Relaxed surfaces of TlPd25Cu6S14 (Pm)

Miller indices refer to the conventional cell with roughly a = 7.7 Å, b = 12.7 Å, c = 7.7 Å, beta = 108.9°. A slab's termination, or an adsorbate's site, needn't be the most stable one. Unless it was free, the lattice is the bulk crystal's, which may come from another functional.

A (120) slab with H added as an adsorbate (12 Cu, 1 H, 50 Pd, 28 S and 2 Tl atoms), relaxed in RPBE with the first 59 atoms held:
93
Lattice="7.8763 0 0 2.5415 19.8082 0 0 0 24.8006" pbc="T T F"
Pd 6.589 2.687 6.204
S 6.442 19.376 6.228
S 3.045 19.699 6.434
Pd 8.655 19.778 6.494
Pd 2.942 5.818 7.196
S 6.044 12.14 7.283
Pd 8.126 4.782 7.413
S 5.065 3.46 7.633
Cu 6.678 10.077 7.677
S 2.587 13.281 7.656
Pd 8.224 12.821 7.771
Pd 0.586 1.658 7.89
Pd 3.976 18.158 7.928
Pd 5.576 5.64 8.005
S 5.877 7.991 8.017
Pd 7.182 17.892 7.969
Pd 3.147 0.431 8.242
Pd 2.921 3.354 8.426
Cu 4.362 9.987 8.406
Pd 9.144 10.094 8.396
Pd 3.943 14.96 8.519
Pd 8.112 7.327 8.602
Pd 5.622 1.521 8.831
S 2.431 6.848 9.077
S 5.452 16.705 9.118
Tl 9.684 16.699 9.124
Cu 7.188 15.187 9.189
S 0.714 3.588 9.28
Pd 5.694 13.026 9.429
Pd 2.984 11.962 9.508
S 8.502 19.242 9.859
Pd 0.359 0.051 10.13
Pd 2.906 8.788 10.174
S 7.763 10.284 10.17
Cu 7.139 5.424 10.325
Pd 3.79 5.457 10.297
S 2.554 0.614 10.437
Pd 5.543 7.723 10.369
Pd 8.288 12.482 10.526
Pd 5.568 10.515 10.768
Cu 6.996 17.466 10.76
Pd 3.868 2.439 10.902
Cu 7.166 2.504 10.935
S 8.707 14.719 10.86
Pd 3.905 17.152 10.903
Pd 3.108 14.314 11.215
Pd 8.181 8.312 11.265
S 5.419 4.152 11.441
S 3.293 10.703 11.416
Cu 1.691 4.119 11.47
S 5.346 13.959 11.526
Pd 5.574 0.415 11.92
Pd 5.513 19.08 12.25
S 8.591 6.221 12.282
Pd 2.918 7.121 12.527
S 5.147 7.703 12.625
Pd 5.694 15.917 12.724
S 2.48 17.652 12.676
Pd 6.639 12.507 12.8
Cu 1.395 10.622 12.656
Pd 0.336 0.119 12.867
S 0.801 2.413 12.94
Cu 7.181 4.42 13.091
Pd 8.25 14.841 13.138
Pd 3.888 4.47 13.275
Pd 6.409 9.495 13.305
Pd 3.725 12.088 13.272
Pd 8.139 17.697 13.281
Pd 3.019 1.689 13.576
Pd 3.011 15.607 13.725
S 5.237 1.222 14.122
S 5.952 17.791 14.119
Pd 8.263 7.45 14.177
S 7.841 11.101 14.286
Pd 5.677 6.387 14.431
Cu 9.287 12.859 14.609
Tl 3.605 9.677 14.791
S 3.523 13.688 14.965
Pd 5.74 14.367 15.015
Cu 4.306 19.468 15.041
Pd 5.736 3.232 15.116
S 2.497 4.808 15.085
Pd 0.463 2.12 15.182
H 8.435 17.993 15.242
Pd 3.067 6.967 15.296
Pd 9.209 19.576 15.278
Pd 8.173 4.941 15.506
S 8.008 14.717 15.459
Cu 4.393 16.91 15.504
Pd 9.342 16.64 15.818
Pd 3.131 2.911 16.011
S 6.038 5.163 16.362
S 2.971 18.359 16.552

A (120) slab with H added as an adsorbate (12 Cu, 1 H, 50 Pd, 28 S and 2 Tl atoms), relaxed in RPBE with the first 59 atoms held:
93
Lattice="7.8763 0 0 2.5415 19.8082 0 0 0 24.8006" pbc="T T F"
Pd 6.589 2.687 6.204
S 6.442 19.376 6.228
S 3.045 19.699 6.434
Pd 8.655 19.778 6.494
Pd 2.942 5.818 7.196
S 6.044 12.14 7.283
Pd 8.126 4.782 7.413
S 5.065 3.46 7.633
Cu 6.678 10.077 7.677
S 2.587 13.281 7.656
Pd 8.224 12.821 7.771
Pd 0.586 1.658 7.89
Pd 3.976 18.158 7.928
Pd 5.576 5.64 8.005
S 5.877 7.991 8.017
Pd 7.182 17.892 7.969
Pd 3.147 0.431 8.242
Pd 2.921 3.354 8.426
Cu 4.362 9.987 8.406
Pd 9.144 10.094 8.396
Pd 3.943 14.96 8.519
Pd 8.112 7.327 8.602
Pd 5.622 1.521 8.831
S 2.431 6.848 9.077
S 5.452 16.705 9.118
Tl 9.684 16.699 9.124
Cu 7.188 15.187 9.189
S 0.714 3.588 9.28
Pd 5.694 13.026 9.429
Pd 2.984 11.962 9.508
S 8.502 19.242 9.859
Pd 0.359 0.051 10.13
Pd 2.906 8.788 10.174
S 7.763 10.284 10.17
Cu 7.139 5.424 10.325
Pd 3.79 5.457 10.297
S 2.554 0.614 10.437
Pd 5.543 7.723 10.369
Pd 8.288 12.482 10.526
Pd 5.568 10.515 10.768
Cu 6.996 17.466 10.76
Pd 3.868 2.439 10.902
Cu 7.166 2.504 10.935
S 8.707 14.719 10.86
Pd 3.905 17.152 10.903
Pd 3.108 14.314 11.215
Pd 8.181 8.312 11.265
S 5.419 4.152 11.441
S 3.293 10.703 11.416
Cu 1.691 4.119 11.47
S 5.346 13.959 11.526
Pd 5.574 0.415 11.92
Pd 5.513 19.08 12.25
S 8.591 6.221 12.282
Pd 2.918 7.121 12.527
S 5.147 7.703 12.625
Pd 5.694 15.917 12.724
S 2.48 17.652 12.676
Pd 6.639 12.507 12.8
Cu 1.382 10.692 12.627
Pd 0.33 0.107 12.897
S 0.715 2.436 12.899
Cu 7.112 4.45 13.141
Pd 8.265 14.826 13.14
Pd 3.846 4.506 13.257
Pd 6.464 9.462 13.319
Pd 3.743 12.104 13.257
Pd 8.171 17.691 13.295
Pd 2.902 1.711 13.559
Pd 3.055 15.644 13.737
S 5.119 1.298 14.058
S 5.992 17.772 14.107
Pd 8.253 7.496 14.321
S 7.837 11.131 14.273
Pd 5.63 6.416 14.466
Cu 9.37 12.825 14.589
Tl 3.558 9.71 14.8
Pd 5.847 14.222 14.925
S 3.582 13.715 14.961
Pd 8.123 2.289 15.13
Pd 5.566 3.278 15.13
S 2.443 4.856 15.073
Pd 9.045 19.688 15.199
Cu 1.483 0.027 15.308
Pd 2.976 7.021 15.329
Cu 4.241 17.318 15.384
Pd 8.112 5.027 15.548
S 8.082 14.604 15.458
H 8.113 8.233 15.696
Pd 9.263 16.584 15.701
Pd 2.934 2.907 15.999
S 5.962 5.177 16.395
S 2.667 18.417 16.518

A (120) slab (12 Cu, 50 Pd, 28 S and 2 Tl atoms), relaxed in RPBE with the first 59 atoms held:
92
Lattice="7.8763 0 0 2.5415 19.8082 0 0 0 24.8006" pbc="T T F"
Pd 6.589 2.687 6.204
S 6.442 19.376 6.228
S 3.045 19.699 6.434
Pd 8.655 19.778 6.494
Pd 2.942 5.818 7.196
S 6.044 12.14 7.283
Pd 8.126 4.782 7.413
S 5.065 3.46 7.633
Cu 6.678 10.077 7.677
S 2.587 13.281 7.656
Pd 8.224 12.821 7.771
Pd 0.586 1.658 7.89
Pd 3.976 18.158 7.928
Pd 5.576 5.64 8.005
S 5.877 7.991 8.017
Pd 7.182 17.892 7.969
Pd 3.147 0.431 8.242
Pd 2.921 3.354 8.426
Cu 4.362 9.987 8.406
Pd 9.144 10.094 8.396
Pd 3.943 14.96 8.519
Pd 8.112 7.327 8.602
Pd 5.622 1.521 8.831
S 2.431 6.848 9.077
S 5.452 16.705 9.118
Tl 9.684 16.699 9.124
Cu 7.188 15.187 9.189
S 0.714 3.588 9.28
Pd 5.694 13.026 9.429
Pd 2.984 11.962 9.508
S 8.502 19.242 9.859
Pd 0.359 0.051 10.13
Pd 2.906 8.788 10.174
S 7.763 10.284 10.17
Cu 7.139 5.424 10.325
Pd 3.79 5.457 10.297
S 2.554 0.614 10.437
Pd 5.543 7.723 10.369
Pd 8.288 12.482 10.526
Pd 5.568 10.515 10.768
Cu 6.996 17.466 10.76
Pd 3.868 2.439 10.902
Cu 7.166 2.504 10.935
S 8.707 14.719 10.86
Pd 3.905 17.152 10.903
Pd 3.108 14.314 11.215
Pd 8.181 8.312 11.265
S 5.419 4.152 11.441
S 3.293 10.703 11.416
Cu 1.691 4.119 11.47
S 5.346 13.959 11.526
Pd 5.574 0.415 11.92
Pd 5.513 19.08 12.25
S 8.591 6.221 12.282
Pd 2.918 7.121 12.527
S 5.147 7.703 12.625
Pd 5.694 15.917 12.724
S 2.48 17.652 12.676
Pd 6.639 12.507 12.8
Cu 1.398 10.617 12.653
Pd 0.33 0.106 12.899
S 0.715 2.43 12.908
Cu 7.125 4.461 13.119
Pd 8.262 14.828 13.138
Pd 3.841 4.493 13.254
Pd 6.39 9.509 13.3
Pd 3.741 12.09 13.263
Pd 8.17 17.693 13.292
Pd 2.91 1.713 13.551
Pd 3.049 15.637 13.737
S 5.124 1.303 14.061
Pd 8.252 7.504 14.148
S 5.993 17.774 14.11
S 7.842 11.095 14.282
Pd 5.649 6.409 14.448
Cu 9.348 12.821 14.585
Tl 3.605 9.693 14.801
Pd 5.825 14.222 14.926
S 3.56 13.703 14.962
Pd 8.142 2.279 15.142
Pd 5.59 3.29 15.118
S 2.449 4.836 15.074
Pd 9.048 19.688 15.197
Cu 1.5 0.004 15.295
Pd 3.032 6.992 15.3
Cu 4.24 17.294 15.383
Pd 8.125 5.033 15.512
S 8.059 14.609 15.453
Pd 9.253 16.583 15.697
Pd 2.959 2.891 15.994
S 5.989 5.194 16.39
S 2.67 18.411 16.511
